Relaxed structures: Fm-3m Al(100) on Fm-3m RbF(100)

2 cells of Al(100) on 1 of RbF(100), with [010] along [011]; the film is strained by −0.7% and −0.7% in the plane and +0.9% along its normal. The learned potential PET-MAD placed the film on the substrate, for up to three pairs of terminations. DFT then relaxed up to 6 Å on each side of the interface, with the rest of the substrate held and the rest of the film rigid, and the same atoms of each slab alone.

The interface (Al12F7Rb7), relaxed in r2SCAN+rVV10:
26
Lattice="3.9514 0 0 0 3.9514 0 0 0 43.2" pbc="T T F"
Rb 0 0.001 6.578
F 1.975 1.975 6.631
F 0.001 0.005 9.353
Rb 1.985 1.984 9.383
Rb 0 0 12.178
F 1.976 1.976 12.178
F 0 0 14.972
Rb 1.976 1.976 14.972
Rb 0 0 17.766
F 1.976 1.976 17.766
F 3.95 0.03 20.54
Rb 1.974 2.005 20.535
Rb 3.949 0.057 23.263
F 1.973 2.035 23.312
Al 1.969 2.096 26.653
Al 3.944 0.121 26.816
Al 1.968 0.121 28.763
Al 3.944 2.097 28.763
Al 3.944 0.122 30.791
Al 1.968 2.098 30.776
Al 1.968 0.122 32.856
Al 3.944 2.098 32.856
Al 3.944 0.122 34.88
Al 1.968 2.097 34.88
Al 1.969 0.12 36.919
Al 3.945 2.096 36.919

The strained slab of Fm-3m Al(100) alone (Al12), relaxed in r2SCAN+rVV10:
12
Lattice="3.9514 0 0 0 3.9514 0 0 0 24" pbc="T T F"
Al 3.947 0.15 6.905
Al 1.971 2.126 6.905
Al 1.971 0.15 8.926
Al 3.946 2.126 8.926
Al 3.946 0.15 10.943
Al 1.97 2.126 10.943
Al 1.97 0.15 13.014
Al 3.945 2.126 13.014
Al 3.945 0.149 15.038
Al 1.969 2.125 15.038
Al 1.971 0.148 17.077
Al 3.947 2.124 17.077
